Relaxed structures from a DFT study of Al at the (10-13)[1-210] symmetric tilt grain boundary in hcp Ru

They can include metastable forms and reference structures, such as a clean host or a free molecule. Learned potentials proposed many of the starting structures, and made any amorphous part.

A periodic cell (AlRu131), relaxed in r2SCAN with the first 18 atoms held:
132
Lattice="8.1123 0 0 4.0562 8.2173 0 0 0 26.9493" pbc="T T T"
Ru 2.028 3.546 0
Ru 4.732 3.546 0
Ru 7.436 3.546 0
Ru 4.732 7.315 0
Ru 7.436 7.315 0
Ru 10.14 7.315 0
Ru 2.028 1.068 1.256
Ru 4.732 1.068 1.256
Ru 7.436 1.068 1.256
Ru 3.38 5.482 1.331
Ru 6.084 5.482 1.331
Ru 8.788 5.482 1.331
Ru 3.38 5.482 25.618
Ru 6.084 5.482 25.618
Ru 8.788 5.482 25.618
Ru 2.028 1.068 25.694
Ru 4.732 1.068 25.694
Ru 7.436 1.068 25.694
Ru 3.378 3.083 2.322
Ru 6.081 3.08 2.324
Ru 8.787 3.08 2.323
Ru 4.732 7.54 2.618
Ru 7.436 7.539 2.619
Ru 10.141 7.54 2.618
Ru 4.73 5.101 3.571
Ru 7.435 5.1 3.574
Ru 10.141 5.101 3.571
Ru 2.028 1.346 3.84
Ru 4.732 1.346 3.839
Ru 7.436 1.343 3.843
Ru 6.083 7.105 4.817
Ru 8.787 7.105 4.817
Ru 11.491 7.104 4.82
Ru 3.38 3.331 5.014
Ru 6.085 3.341 4.998
Ru 8.789 3.341 4.997
Ru 0.675 0.891 6.041
Ru 3.379 0.894 6.041
Ru 6.083 0.892 6.041
Ru 4.733 5.335 6.226
Ru 7.437 5.333 6.229
Ru 10.14 5.335 6.226
Ru 2.028 2.9 7.246
Ru 4.732 2.899 7.246
Ru 7.437 2.898 7.243
Ru 6.083 7.331 7.436
Ru 8.792 7.331 7.436
Ru 11.493 7.326 7.452
Ru 3.38 4.884 8.479
Ru 6.085 4.891 8.474
Ru 8.787 4.891 8.474
Ru 0.679 1.123 8.65
Ru 6.085 1.121 8.65
Ru 3.381 1.122 8.673
Ru 4.739 6.888 9.639
Ru 7.437 6.908 9.646
Ru 10.133 6.887 9.639
Ru 2.021 3.138 9.894
Ru 4.742 3.138 9.894
Ru 7.437 3.132 9.907
Ru 2.025 0.698 10.843
Ru 4.737 0.697 10.843
Ru 7.437 0.697 10.847
Ru 6.064 5.121 11.14
Ru 8.812 5.122 11.141
Ru 3.382 5.132 11.158
Ru 3.38 2.715 12.146
Ru 6.086 2.732 12.147
Ru 8.785 2.732 12.148
Ru 4.686 7.144 12.216
Al 7.438 7.079 12.248
Ru 10.192 7.142 12.218
Ru 2.015 0.905 13.487
Ru 4.746 0.905 13.487
Ru 7.437 0.894 13.469
Ru 4.728 4.673 13.477
Ru 7.434 4.664 13.505
Ru 10.139 4.673 13.477
Ru 4.738 7.136 14.727
Ru 10.134 7.137 14.727
Ru 3.38 2.727 14.802
Ru 6.077 2.719 14.801
Ru 8.796 2.719 14.801
Ru 7.437 7.132 14.752
Ru 3.382 5.125 15.802
Ru 6.086 5.125 15.796
Ru 8.789 5.124 15.796
Ru 2.024 0.675 16.09
Ru 4.736 0.675 16.09
Ru 7.436 0.67 16.093
Ru 7.437 3.11 17.043
Ru 2.031 3.114 17.055
Ru 4.73 3.113 17.055
Ru 4.73 6.875 17.316
Ru 7.436 6.875 17.306
Ru 10.142 6.875 17.316
Ru 0.678 1.111 18.292
Ru 3.381 1.115 18.292
Ru 6.082 1.112 18.292
Ru 3.379 4.876 18.478
Ru 6.086 4.873 18.473
Ru 8.785 4.873 18.473
Ru 6.085 7.318 19.503
Ru 8.788 7.319 19.503
Ru 11.493 7.321 19.506
Ru 2.027 2.885 19.703
Ru 4.733 2.885 19.703
Ru 7.436 2.887 19.705
Ru 4.732 5.326 20.722
Ru 7.436 5.325 20.72
Ru 10.139 5.325 20.721
Ru 0.675 0.888 20.918
Ru 3.379 0.887 20.916
Ru 6.083 0.888 20.918
Ru 6.085 3.334 21.95
Ru 8.789 3.334 21.949
Ru 3.381 3.335 21.95
Ru 6.084 7.098 22.128
Ru 8.788 7.098 22.128
Ru 11.491 7.099 22.13
Ru 2.028 1.338 23.109
Ru 4.732 1.338 23.109
Ru 7.436 1.339 23.109
Ru 4.732 5.095 23.375
Ru 7.436 5.095 23.375
Ru 10.139 5.094 23.374
Ru 4.732 7.537 24.331
Ru 7.436 7.536 24.33
Ru 10.14 7.536 24.331
Ru 3.378 3.079 24.627
Ru 6.082 3.079 24.627
Ru 8.786 3.079 24.627

A periodic cell (AlRu131), relaxed in r2SCAN with the first 18 atoms held:
132
Lattice="8.1123 0 0 4.0562 8.2173 0 0 0 26.9493" pbc="T T T"
Ru 2.028 3.546 0
Ru 4.732 3.546 0
Ru 7.436 3.546 0
Ru 4.732 7.315 0
Ru 7.436 7.315 0
Ru 10.14 7.315 0
Ru 2.028 1.068 1.256
Ru 4.732 1.068 1.256
Ru 7.436 1.068 1.256
Ru 3.38 5.482 1.331
Ru 6.084 5.482 1.331
Ru 8.788 5.482 1.331
Ru 3.38 5.482 25.618
Ru 6.084 5.482 25.618
Ru 8.788 5.482 25.618
Ru 2.028 1.068 25.694
Ru 4.732 1.068 25.694
Ru 7.436 1.068 25.694
Ru 3.378 3.08 2.323
Ru 6.082 3.079 2.325
Ru 8.786 3.079 2.323
Ru 4.733 7.537 2.619
Ru 7.436 7.537 2.619
Ru 10.141 7.536 2.619
Ru 4.731 5.098 3.575
Ru 7.436 5.098 3.575
Ru 10.14 5.098 3.574
Ru 2.029 1.341 3.84
Ru 4.733 1.342 3.842
Ru 7.437 1.342 3.842
Ru 6.084 7.101 4.821
Ru 8.789 7.103 4.817
Ru 11.491 7.103 4.817
Ru 3.381 3.339 5.001
Ru 6.085 3.337 5
Ru 8.788 3.339 5
Ru 0.675 0.892 6.033
Ru 3.38 0.892 6.033
Ru 6.083 0.891 6.037
Ru 4.732 5.329 6.227
Ru 7.438 5.328 6.227
Ru 10.141 5.323 6.238
Ru 2.028 2.892 7.247
Ru 4.733 2.887 7.252
Ru 7.436 2.886 7.252
Ru 6.086 7.329 7.441
Ru 8.789 7.327 7.442
Ru 11.495 7.327 7.442
Ru 3.379 4.884 8.475
Ru 6.085 4.885 8.474
Ru 8.79 4.884 8.474
Ru 0.675 1.12 8.655
Ru 3.385 1.12 8.655
Ru 6.086 1.111 8.668
Ru 4.735 6.886 9.634
Ru 7.434 6.886 9.634
Ru 10.141 6.875 9.642
Ru 2.03 3.113 9.907
Ru 4.734 3.124 9.89
Ru 7.437 3.125 9.889
Ru 2.03 0.686 10.87
Ru 4.727 0.684 10.861
Ru 7.444 0.684 10.86
Ru 3.393 5.147 11.153
Ru 8.779 5.148 11.153
Ru 6.087 5.152 11.154
Ru 3.375 2.75 12.126
Ru 6.084 2.749 12.139
Ru 8.793 2.75 12.126
Ru 4.712 7.128 12.242
Ru 7.461 7.128 12.242
Ru 10.143 7.152 12.217
Al 2.03 0.904 13.475
Ru 4.807 0.899 13.475
Ru 7.366 0.901 13.475
Ru 4.725 4.66 13.475
Ru 7.439 4.66 13.475
Ru 10.139 4.658 13.476
Ru 4.711 7.129 14.708
Ru 7.459 7.129 14.708
Ru 10.141 7.153 14.733
Ru 3.376 2.749 14.824
Ru 6.085 2.747 14.812
Ru 8.793 2.75 14.823
Ru 3.393 5.147 15.796
Ru 8.778 5.147 15.796
Ru 6.086 5.15 15.796
Ru 2.029 0.686 16.08
Ru 4.726 0.684 16.09
Ru 7.443 0.684 16.09
Ru 2.029 3.114 17.042
Ru 4.734 3.125 17.061
Ru 7.436 3.124 17.06
Ru 4.735 6.885 17.316
Ru 7.434 6.885 17.316
Ru 10.141 6.873 17.308
Ru 0.673 1.12 18.295
Ru 3.384 1.12 18.295
Ru 6.085 1.112 18.281
Ru 3.379 4.883 18.476
Ru 6.084 4.885 18.476
Ru 8.789 4.884 18.475
Ru 6.085 7.33 19.508
Ru 8.788 7.328 19.507
Ru 11.494 7.328 19.507
Ru 2.028 2.891 19.702
Ru 4.733 2.886 19.698
Ru 7.436 2.886 19.698
Ru 4.732 5.329 20.722
Ru 7.437 5.329 20.722
Ru 10.141 5.323 20.711
Ru 0.675 0.892 20.917
Ru 3.38 0.892 20.917
Ru 6.084 0.891 20.913
Ru 3.381 3.339 21.948
Ru 6.085 3.338 21.948
Ru 8.789 3.339 21.949
Ru 6.084 7.101 22.129
Ru 8.789 7.103 22.133
Ru 11.491 7.103 22.133
Ru 2.028 1.341 23.11
Ru 4.732 1.343 23.108
Ru 7.437 1.343 23.108
Ru 4.731 5.098 23.375
Ru 7.436 5.098 23.374
Ru 10.14 5.098 23.376
Ru 4.732 7.538 24.331
Ru 7.436 7.538 24.331
Ru 10.14 7.537 24.33
Ru 3.378 3.08 24.627
Ru 6.083 3.079 24.625
Ru 8.786 3.08 24.627

A periodic cell (AlRu131), relaxed in r2SCAN with the first 18 atoms held:
132
Lattice="8.1123 0 0 4.0562 8.2173 0 0 0 26.9493" pbc="T T T"
Ru 2.028 3.546 0
Ru 4.732 3.546 0
Ru 7.436 3.546 0
Ru 4.732 7.315 0
Ru 7.436 7.315 0
Ru 10.14 7.315 0
Ru 2.028 1.068 1.256
Ru 4.732 1.068 1.256
Ru 7.436 1.068 1.256
Ru 3.38 5.482 1.331
Ru 6.084 5.482 1.331
Ru 8.788 5.482 1.331
Ru 3.38 5.482 25.618
Ru 6.084 5.482 25.618
Ru 8.788 5.482 25.618
Ru 2.028 1.068 25.694
Ru 4.732 1.068 25.694
Ru 7.436 1.068 25.694
Ru 3.378 3.077 2.324
Ru 6.082 3.08 2.322
Ru 8.787 3.08 2.322
Ru 4.733 7.537 2.617
Ru 7.436 7.537 2.618
Ru 10.14 7.537 2.617
Ru 4.732 5.097 3.574
Ru 7.435 5.097 3.574
Ru 10.138 5.097 3.574
Ru 2.028 1.342 3.838
Ru 4.732 1.342 3.838
Ru 7.437 1.34 3.841
Ru 6.083 7.102 4.817
Ru 8.786 7.103 4.816
Ru 11.491 7.103 4.815
Ru 3.38 3.338 4.997
Ru 6.085 3.336 4.998
Ru 8.789 3.336 4.998
Ru 0.677 0.893 6.031
Ru 3.379 0.887 6.037
Ru 6.082 0.894 6.03
Ru 4.731 5.329 6.221
Ru 7.437 5.324 6.233
Ru 10.142 5.329 6.221
Ru 2.026 2.892 7.243
Ru 4.733 2.892 7.243
Ru 7.436 2.889 7.246
Ru 6.087 7.327 7.443
Ru 8.788 7.327 7.443
Ru 11.494 7.327 7.437
Ru 3.38 4.883 8.469
Ru 6.082 4.881 8.464
Ru 8.79 4.881 8.464
Ru 0.677 1.115 8.656
Ru 3.381 1.113 8.658
Ru 6.086 1.115 8.656
Ru 4.73 6.881 9.628
Ru 7.436 6.877 9.642
Ru 10.142 6.881 9.629
Ru 2.03 3.124 9.89
Ru 4.732 3.124 9.89
Ru 7.438 3.11 9.902
Ru 2.022 0.694 10.861
Ru 4.739 0.693 10.86
Ru 7.437 0.669 10.864
Ru 6.086 5.153 11.122
Ru 8.789 5.152 11.122
Ru 3.382 5.128 11.158
Ru 3.379 2.731 12.137
Ru 6.088 2.715 12.125
Ru 8.783 2.715 12.126
Ru 4.742 7.138 12.223
Ru 10.134 7.139 12.223
Ru 7.438 7.155 12.215
Ru 2.021 0.906 13.475
Ru 4.743 0.905 13.475
Ru 7.436 0.909 13.474
Ru 4.676 4.671 13.476
Al 7.436 4.699 13.474
Ru 10.193 4.671 13.475
Ru 4.741 7.139 14.727
Ru 10.132 7.14 14.727
Ru 7.436 7.155 14.735
Ru 3.38 2.729 14.814
Ru 6.089 2.714 14.825
Ru 8.784 2.713 14.825
Ru 3.381 5.128 15.792
Ru 6.085 5.154 15.828
Ru 8.789 5.152 15.828
Ru 2.022 0.694 16.089
Ru 4.739 0.693 16.09
Ru 7.437 0.669 16.085
Ru 7.437 3.11 17.048
Ru 2.029 3.124 17.059
Ru 4.732 3.124 17.059
Ru 4.73 6.879 17.321
Ru 7.436 6.877 17.307
Ru 10.142 6.88 17.321
Ru 0.675 1.115 18.294
Ru 3.381 1.113 18.292
Ru 6.085 1.115 18.294
Ru 3.38 4.882 18.481
Ru 6.081 4.88 18.486
Ru 8.79 4.88 18.487
Ru 6.086 7.327 19.506
Ru 8.788 7.327 19.506
Ru 11.493 7.327 19.512
Ru 2.027 2.891 19.706
Ru 4.734 2.891 19.707
Ru 7.436 2.888 19.704
Ru 4.73 5.329 20.729
Ru 7.436 5.325 20.717
Ru 10.142 5.329 20.729
Ru 0.677 0.893 20.92
Ru 3.379 0.885 20.914
Ru 6.082 0.893 20.921
Ru 3.381 3.339 21.953
Ru 6.085 3.337 21.951
Ru 8.789 3.337 21.951
Ru 6.084 7.102 22.133
Ru 8.787 7.102 22.133
Ru 11.492 7.102 22.135
Ru 2.028 1.343 23.112
Ru 4.732 1.343 23.113
Ru 7.437 1.341 23.108
Ru 4.733 5.098 23.376
Ru 7.436 5.097 23.376
Ru 10.139 5.097 23.376
Ru 4.732 7.537 24.332
Ru 7.436 7.537 24.332
Ru 10.14 7.537 24.332
Ru 3.378 3.077 24.625
Ru 6.082 3.08 24.628
Ru 8.787 3.08 24.628

A periodic cell (AlRu131), relaxed in r2SCAN with the first 18 atoms held:
132
Lattice="8.1123 0 0 4.0562 8.2173 0 0 0 26.9493" pbc="T T T"
Ru 2.028 3.546 0
Ru 4.732 3.546 0
Ru 7.436 3.546 0
Ru 4.732 7.315 0
Ru 7.436 7.315 0
Ru 10.14 7.315 0
Ru 2.028 1.068 1.256
Ru 4.732 1.068 1.256
Ru 7.436 1.068 1.256
Ru 3.38 5.482 1.331
Ru 6.084 5.482 1.331
Ru 8.788 5.482 1.331
Ru 3.38 5.482 25.618
Ru 6.084 5.482 25.618
Ru 8.788 5.482 25.618
Ru 2.028 1.068 25.694
Ru 4.732 1.068 25.694
Ru 7.436 1.068 25.694
Ru 3.379 3.079 2.321
Ru 6.082 3.08 2.322
Ru 8.786 3.079 2.321
Ru 4.732 7.539 2.616
Ru 7.437 7.539 2.617
Ru 10.141 7.532 2.624
Ru 4.732 5.096 3.579
Ru 7.436 5.096 3.579
Ru 10.14 5.099 3.576
Ru 2.028 1.341 3.839
Ru 4.733 1.342 3.837
Ru 7.436 1.343 3.837
Ru 6.083 7.103 4.816
Ru 8.79 7.102 4.821
Ru 11.49 7.102 4.821
Ru 3.386 3.337 4.993
Ru 6.085 3.335 5.003
Ru 8.784 3.337 4.993
Ru 0.676 0.894 6.028
Ru 3.378 0.894 6.028
Ru 6.084 0.889 6.036
Ru 4.736 5.328 6.221
Ru 7.432 5.329 6.221
Ru 10.141 5.322 6.247
Ru 2.029 2.903 7.216
Ru 4.732 2.891 7.245
Ru 7.437 2.891 7.245
Ru 6.085 7.329 7.444
Ru 8.78 7.34 7.446
Ru 11.504 7.34 7.445
Ru 3.381 4.895 8.45
Ru 8.787 4.897 8.449
Ru 6.084 4.881 8.472
Ru 0.666 1.109 8.653
Ru 3.393 1.109 8.653
Ru 6.086 1.116 8.662
Ru 4.732 6.876 9.638
Ru 7.436 6.876 9.638
Ru 10.14 6.875 9.635
Al 2.028 3.134 9.893
Ru 4.763 3.112 9.899
Ru 7.408 3.113 9.898
Ru 2.029 0.673 10.895
Ru 4.73 0.677 10.86
Ru 7.44 0.677 10.86
Ru 6.086 5.136 11.152
Ru 3.381 5.159 11.167
Ru 8.792 5.158 11.167
Ru 3.37 2.724 12.171
Ru 6.084 2.737 12.154
Ru 8.798 2.724 12.172
Ru 4.722 7.127 12.225
Ru 7.45 7.127 12.226
Ru 10.142 7.146 12.222
Ru 2.028 0.933 13.469
Ru 4.741 0.9 13.488
Ru 7.429 0.899 13.489
Ru 4.731 4.669 13.489
Ru 7.433 4.67 13.488
Ru 10.138 4.669 13.484
Ru 4.723 7.139 14.733
Ru 7.447 7.138 14.732
Ru 10.141 7.152 14.738
Ru 3.386 2.729 14.82
Ru 6.084 2.732 14.81
Ru 8.782 2.729 14.819
Ru 3.385 5.132 15.799
Ru 6.085 5.135 15.801
Ru 8.786 5.132 15.799
Ru 2.028 0.663 16.092
Ru 4.731 0.677 16.099
Ru 7.437 0.677 16.099
Ru 2.029 3.107 17.043
Ru 4.732 3.119 17.06
Ru 7.437 3.119 17.06
Ru 4.732 6.873 17.319
Ru 7.436 6.873 17.318
Ru 10.14 6.872 17.319
Ru 0.678 1.114 18.298
Ru 3.379 1.114 18.298
Ru 6.085 1.113 18.298
Ru 3.378 4.878 18.481
Ru 6.083 4.879 18.48
Ru 8.789 4.879 18.481
Ru 6.085 7.323 19.509
Ru 8.788 7.324 19.51
Ru 11.494 7.324 19.51
Ru 2.028 2.888 19.704
Ru 4.731 2.887 19.706
Ru 7.437 2.887 19.707
Ru 4.732 5.325 20.724
Ru 7.436 5.326 20.724
Ru 10.14 5.325 20.723
Ru 0.675 0.889 20.92
Ru 3.379 0.889 20.921
Ru 6.083 0.888 20.92
Ru 3.381 3.335 21.951
Ru 6.085 3.334 21.95
Ru 8.789 3.335 21.951
Ru 6.083 7.098 22.132
Ru 8.788 7.099 22.133
Ru 11.492 7.099 22.132
Ru 2.028 1.339 23.111
Ru 4.732 1.339 23.111
Ru 7.436 1.339 23.111
Ru 4.731 5.095 23.376
Ru 7.436 5.095 23.376
Ru 10.14 5.095 23.376
Ru 4.732 7.536 24.332
Ru 7.436 7.537 24.332
Ru 10.14 7.536 24.333
Ru 3.378 3.079 24.628
Ru 6.082 3.079 24.627
Ru 8.787 3.079 24.628

A periodic cell (AlRu131), relaxed in r2SCAN with the first 18 atoms held:
132
Lattice="8.1123 0 0 4.0562 8.2173 0 0 0 26.9493" pbc="T T T"
Ru 2.028 3.546 0
Ru 4.732 3.546 0
Ru 7.436 3.546 0
Ru 4.732 7.315 0
Ru 7.436 7.315 0
Ru 10.14 7.315 0
Ru 2.028 1.068 1.256
Ru 4.732 1.068 1.256
Ru 7.436 1.068 1.256
Ru 3.38 5.482 1.331
Ru 6.084 5.482 1.331
Ru 8.788 5.482 1.331
Ru 3.38 5.482 25.618
Ru 6.084 5.482 25.618
Ru 8.788 5.482 25.618
Ru 2.028 1.068 25.694
Ru 4.732 1.068 25.694
Ru 7.436 1.068 25.694
Ru 3.379 3.083 2.317
Ru 6.082 3.083 2.317
Ru 8.787 3.08 2.322
Ru 4.732 7.539 2.619
Ru 7.437 7.541 2.617
Ru 10.14 7.541 2.617
Ru 4.731 5.098 3.575
Ru 7.434 5.099 3.571
Ru 10.141 5.099 3.572
Ru 2.029 1.345 3.836
Ru 4.732 1.335 3.847
Ru 7.437 1.345 3.837
Ru 6.084 7.102 4.824
Ru 8.787 7.105 4.821
Ru 11.491 7.103 4.823
Ru 3.382 3.34 4.996
Ru 6.084 3.341 4.995
Ru 8.789 3.341 4.998
Ru 0.675 0.899 6.029
Ru 3.381 0.898 6.033
Ru 6.083 0.898 6.033
Ru 4.733 5.332 6.229
Ru 7.433 5.334 6.217
Ru 10.145 5.335 6.218
Ru 2.028 2.898 7.243
Ru 4.733 2.893 7.248
Ru 7.437 2.898 7.242
Ru 6.081 7.332 7.436
Ru 11.498 7.331 7.436
Ru 8.79 7.325 7.452
Ru 8.789 4.909 8.445
Ru 3.379 4.887 8.473
Ru 6.086 4.887 8.473
Ru 0.678 1.123 8.657
Ru 3.374 1.135 8.656
Ru 6.094 1.135 8.656
Ru 4.733 6.88 9.63
Ru 7.435 6.895 9.611
Ru 10.143 6.894 9.613
Ru 2.04 3.122 9.902
Ru 4.733 3.125 9.902
Ru 7.427 3.121 9.902
Ru 2.026 0.687 10.855
Ru 4.733 0.677 10.855
Ru 7.44 0.686 10.855
Ru 3.413 5.125 11.154
Ru 6.058 5.126 11.153
Al 8.79 5.107 11.163
Ru 3.376 2.729 12.148
Ru 6.086 2.729 12.148
Ru 8.788 2.708 12.176
Ru 4.735 7.151 12.217
Ru 7.432 7.157 12.222
Ru 10.148 7.158 12.223
Ru 2.048 0.864 13.469
Ru 4.734 0.886 13.473
Ru 7.418 0.864 13.469
Ru 4.729 4.666 13.478
Ru 7.418 4.678 13.526
Ru 10.154 4.677 13.526
Ru 4.732 7.139 14.735
Ru 7.432 7.133 14.737
Ru 10.145 7.134 14.738
Ru 3.384 2.72 14.816
Ru 6.08 2.72 14.817
Ru 8.788 2.736 14.799
Ru 3.379 5.12 15.798
Ru 6.087 5.121 15.799
Ru 8.79 5.122 15.813
Ru 2.028 0.67 16.099
Ru 4.732 0.67 16.1
Ru 7.437 0.671 16.099
Ru 2.029 3.11 17.054
Ru 4.732 3.111 17.056
Ru 7.436 3.11 17.054
Ru 4.732 6.861 17.315
Ru 7.437 6.87 17.325
Ru 10.14 6.87 17.325
Ru 0.676 1.109 18.3
Ru 3.38 1.108 18.298
Ru 6.085 1.108 18.298
Ru 3.379 4.874 18.483
Ru 6.083 4.874 18.483
Ru 8.788 4.871 18.477
Ru 6.084 7.318 19.51
Ru 8.789 7.32 19.516
Ru 11.494 7.318 19.51
Ru 2.028 2.882 19.706
Ru 4.732 2.881 19.706
Ru 7.436 2.882 19.706
Ru 4.732 5.322 20.724
Ru 7.436 5.323 20.726
Ru 10.14 5.323 20.725
Ru 0.675 0.885 20.919
Ru 3.379 0.886 20.921
Ru 6.084 0.886 20.921
Ru 3.381 3.333 21.951
Ru 6.085 3.333 21.951
Ru 8.789 3.333 21.952
Ru 6.083 7.096 22.133
Ru 8.788 7.096 22.132
Ru 11.492 7.097 22.133
Ru 2.028 1.337 23.111
Ru 4.733 1.339 23.112
Ru 7.436 1.337 23.111
Ru 4.732 5.093 23.377
Ru 7.436 5.094 23.377
Ru 10.14 5.093 23.377
Ru 4.732 7.535 24.332
Ru 7.436 7.535 24.332
Ru 10.14 7.535 24.332
Ru 3.378 3.079 24.628
Ru 6.083 3.079 24.628
Ru 8.787 3.078 24.628

A periodic cell (AlRu131), relaxed in r2SCAN with the first 18 atoms held:
132
Lattice="8.1123 0 0 4.0562 8.2173 0 0 0 26.9493" pbc="T T T"
Ru 2.028 3.546 0
Ru 4.732 3.546 0
Ru 7.436 3.546 0
Ru 4.732 7.315 0
Ru 7.436 7.315 0
Ru 10.14 7.315 0
Ru 2.028 1.068 1.256
Ru 4.732 1.068 1.256
Ru 7.436 1.068 1.256
Ru 3.38 5.482 1.331
Ru 6.084 5.482 1.331
Ru 8.788 5.482 1.331
Ru 3.38 5.482 25.618
Ru 6.084 5.482 25.618
Ru 8.788 5.482 25.618
Ru 2.028 1.068 25.694
Ru 4.732 1.068 25.694
Ru 7.436 1.068 25.694
Ru 3.377 3.08 2.321
Ru 6.083 3.08 2.321
Ru 8.786 3.08 2.322
Ru 4.732 7.538 2.617
Ru 7.437 7.538 2.616
Ru 10.14 7.538 2.615
Ru 4.732 5.098 3.572
Ru 7.437 5.099 3.571
Ru 10.138 5.099 3.571
Ru 2.029 1.339 3.839
Ru 4.733 1.344 3.833
Ru 7.437 1.339 3.839
Ru 6.085 7.103 4.814
Ru 8.788 7.095 4.825
Ru 11.49 7.104 4.814
Ru 3.381 3.336 4.994
Ru 6.085 3.336 4.995
Ru 8.789 3.332 5.007
Ru 0.675 0.889 6.033
Ru 3.379 0.892 6.026
Ru 6.084 0.891 6.026
Ru 4.733 5.33 6.219
Ru 7.438 5.327 6.228
Ru 10.142 5.327 6.228
Ru 2.03 2.89 7.236
Ru 4.733 2.89 7.245
Ru 7.436 2.89 7.236
Ru 6.087 7.32 7.443
Ru 8.79 7.324 7.44
Ru 11.493 7.32 7.443
Ru 3.384 4.887 8.462
Ru 6.082 4.887 8.461
Ru 8.789 4.871 8.485
Ru 3.383 1.116 8.647
Ru 6.086 1.116 8.647
Ru 0.678 1.117 8.653
Ru 4.733 6.871 9.636
Ru 7.427 6.89 9.634
Ru 10.151 6.89 9.634
Ru 2.03 3.13 9.876
Ru 4.734 3.128 9.89
Ru 7.438 3.129 9.877
Ru 2.028 0.669 10.846
Ru 7.439 0.669 10.846
Ru 4.734 0.691 10.853
Ru 8.791 5.151 11.1
Ru 3.373 5.131 11.155
Ru 6.096 5.13 11.154
Ru 3.409 2.737 12.146
Ru 6.055 2.738 12.146
Al 8.789 2.719 12.159
Ru 4.735 7.144 12.216
Ru 7.444 7.143 12.211
Ru 10.137 7.143 12.211
Ru 2.052 0.848 13.496
Ru 7.417 0.847 13.497
Ru 4.734 0.883 13.477
Ru 4.73 4.673 13.476
Ru 7.426 4.683 13.506
Ru 10.146 4.682 13.506
Ru 4.732 7.166 14.747
Ru 7.417 7.162 14.732
Ru 10.161 7.162 14.731
Ru 3.375 2.729 14.804
Ru 6.09 2.728 14.805
Ru 8.788 2.738 14.831
Ru 3.382 5.132 15.81
Ru 6.086 5.132 15.81
Ru 8.789 5.125 15.793
Ru 2.027 0.689 16.107
Ru 4.732 0.672 16.098
Ru 7.438 0.689 16.108
Ru 4.732 3.115 17.044
Ru 2.029 3.127 17.056
Ru 7.436 3.127 17.056
Ru 4.732 6.877 17.323
Ru 7.44 6.874 17.314
Ru 10.136 6.874 17.314
Ru 0.677 1.116 18.305
Ru 3.382 1.118 18.301
Ru 6.083 1.118 18.301
Ru 3.381 4.878 18.476
Ru 6.082 4.878 18.477
Ru 8.787 4.884 18.483
Ru 6.086 7.326 19.512
Ru 8.789 7.321 19.506
Ru 11.492 7.326 19.512
Ru 2.028 2.89 19.709
Ru 4.732 2.889 19.705
Ru 7.436 2.89 19.709
Ru 4.732 5.329 20.724
Ru 7.435 5.329 20.726
Ru 10.141 5.33 20.726
Ru 0.675 0.89 20.922
Ru 3.38 0.892 20.923
Ru 6.083 0.892 20.923
Ru 3.381 3.337 21.951
Ru 6.085 3.337 21.951
Ru 8.789 3.337 21.952
Ru 6.084 7.101 22.133
Ru 8.788 7.102 22.135
Ru 11.492 7.101 22.133
Ru 2.028 1.341 23.112
Ru 4.732 1.339 23.109
Ru 7.436 1.341 23.112
Ru 4.732 5.097 23.376
Ru 7.435 5.096 23.376
Ru 10.14 5.096 23.376
Ru 4.732 7.537 24.333
Ru 7.436 7.537 24.333
Ru 10.14 7.537 24.333
Ru 3.378 3.08 24.629
Ru 6.082 3.079 24.629
Ru 8.787 3.079 24.628
